Relaxed structures: Fm-3m Au(110) on Pm-3m CoGa(110)

1 cell of Au(110) on 1 of CoGa(110), with [1-10] along [001]; the film is strained by −2.5% and −2.5% in the plane and +4.0% along its normal. The learned potential PET-MAD placed the film on the substrate, for up to three pairs of terminations. DFT then relaxed up to 6 Å on each side of the interface, with the rest of the substrate held and the rest of the film rigid, and the same atoms of each slab alone.

The interface (Au8Co6Ga6), relaxed in r2SCAN+rVV10:
20
Lattice="2.8358 0 0 0 4.0104 0 0 0 35.84" pbc="T T F"
Ga 1.416 0.001 6.512
Co 2.835 2.005 6.798
Ga 1.417 2.003 8.687
Co 2.835 4.008 8.721
Ga 1.417 0 10.679
Co 0.001 2.005 10.701
Co 0.001 0 12.682
Ga 1.419 2.006 12.705
Ga 1.419 0.001 14.682
Co 0.001 2.006 14.69
Co 0.002 0.001 16.596
Ga 1.419 2.006 16.842
Au 1.42 0.004 18.824
Au 0.003 2.01 20.312
Au 1.421 0.006 21.785
Au 0.002 2.012 23.303
Au 1.421 0.007 24.795
Au 0.008 2.012 26.295
Au 1.427 0.005 27.894
Au 0.011 2.011 29.271

The strained slab of Fm-3m Au(110) alone (Au8), relaxed in r2SCAN+rVV10:
8
Lattice="2.8358 0 0 0 4.0104 0 0 0 24" pbc="T T F"
Au 1.426 0.018 6.868
Au 0.007 2.023 8.211
Au 1.424 0.018 9.765
Au 0.005 2.024 11.243
Au 1.423 0.019 12.768
Au 0.01 2.023 14.267
Au 1.429 0.016 15.866
Au 0.013 2.022 17.244
